Relaxed structures from a DFT study of the Σ39 (752)[-111] symmetric tilt grain boundary in fcc Cu

They can include metastable forms and reference structures, such as a clean host or a free molecule. Learned potentials proposed many of the starting structures, and made any amorphous part.

The cleaved cell (Cu118), relaxed in r2SCAN:
118
Lattice="6.1932 0 0 0 9.1162 0 0 0 37.4775" pbc="T T F"
Cu 1.051 9.08 6.915
Cu 5.18 3.816 7.101
Cu 3.084 7.689 7.271
Cu 1.019 2.404 7.429
Cu 5.139 6.265 7.609
Cu 3.082 1.021 7.78
Cu 1.02 4.859 7.966
Cu 5.138 8.711 8.146
Cu 3.076 3.455 8.348
Cu 1.001 7.28 8.544
Cu 5.127 2.02 8.734
Cu 3.066 5.883 8.938
Cu 1 0.656 9.209
Cu 5.132 4.511 9.395
Cu 3.078 8.361 9.612
Cu 1.024 3.118 9.797
Cu 5.139 6.965 9.993
Cu 3.09 1.709 10.206
Cu 1.025 5.571 10.395
Cu 5.144 0.303 10.594
Cu 3.086 4.162 10.805
Cu 1.014 8.013 10.996
Cu 5.153 2.754 11.182
Cu 3.078 6.606 11.416
Cu 1.026 1.36 11.608
Cu 5.152 5.212 11.804
Cu 3.086 9.063 12.028
Cu 1.027 3.818 12.206
Cu 5.141 7.659 12.398
Cu 3.086 2.41 12.637
Cu 1.02 6.276 12.835
Cu 5.155 1.012 13.007
Cu 3.089 4.867 13.257
Cu 1.025 8.725 13.416
Cu 5.141 3.459 13.592
Cu 3.068 7.312 13.879
Cu 1.026 2.079 14.041
Cu 5.151 5.921 14.241
Cu 3.102 0.659 14.467
Cu 1.026 4.521 14.622
Cu 5.138 8.357 14.766
Cu 3.051 3.125 15.104
Cu 1.014 7.004 15.292
Cu 5.157 1.745 15.419
Cu 3.105 5.552 15.725
Cu 1.054 0.316 15.804
Cu 5.137 4.117 15.955
Cu 3.018 8.035 16.382
Cu 0.991 2.787 16.539
Cu 5.136 6.685 16.68
Cu 3.126 1.406 16.89
Cu 1.017 5.228 16.964
Cu 5.167 9.083 17.023
Cu 2.852 3.701 17.991
Cu 1.065 0.933 18.136
Cu 5.147 2.359 18.092
Cu 3.058 6.265 18.128
Cu 0.919 7.6 18.067
Cu 5.063 4.805 18.155
Cu 5.184 0.064 19.266
Cu 1.053 5.312 19.305
Cu 3.136 1.511 19.365
Cu 5.159 6.768 19.553
Cu 1.02 2.877 19.664
Cu 3.022 8.116 19.828
Cu 5.192 4.214 20.355
Cu 1.081 0.413 20.471
Cu 3.145 5.651 20.545
Cu 5.187 1.848 20.839
Cu 1.04 7.097 20.962
Cu 3.084 3.22 21.157
Cu 5.17 8.444 21.503
Cu 1.073 4.615 21.647
Cu 3.138 0.749 21.785
Cu 5.188 6.021 22.027
Cu 1.06 2.177 22.21
Cu 3.098 7.409 22.374
Cu 5.177 3.551 22.685
Cu 1.062 8.821 22.847
Cu 3.127 4.961 23.008
Cu 5.192 1.106 23.255
Cu 1.056 6.374 23.43
Cu 3.117 2.501 23.624
Cu 5.179 7.756 23.869
Cu 1.061 3.911 24.057
Cu 3.125 0.045 24.228
Cu 5.187 5.312 24.457
Cu 1.064 1.458 24.651
Cu 3.119 6.71 24.837
Cu 5.185 2.851 25.076
Cu 1.061 8.117 25.267
Cu 3.123 4.254 25.455
Cu 5.19 0.396 25.675
Cu 1.06 5.661 25.865
Cu 3.122 1.792 26.069
Cu 5.186 7.055 26.287
Cu 1.056 3.199 26.481
Cu 3.121 8.463 26.673
Cu 5.183 4.607 26.881
Cu 1.063 0.757 27.084
Cu 3.125 6.013 27.272
Cu 5.181 2.154 27.483
Cu 1.057 7.419 27.677
Cu 3.119 3.549 27.868
Cu 5.169 8.813 28.081
Cu 1.038 4.958 28.267
Cu 3.104 1.07 28.542
Cu 5.163 6.324 28.74
Cu 1.042 2.466 28.935
Cu 3.112 7.758 29.13
Cu 5.179 3.898 29.332
Cu 1.057 0.045 29.51
Cu 3.121 5.326 29.699
Cu 5.179 1.454 29.867
Cu 1.056 6.706 30.045
Cu 3.125 2.877 30.208
Cu 5.216 8.119 30.374
Cu 1.09 4.267 30.562
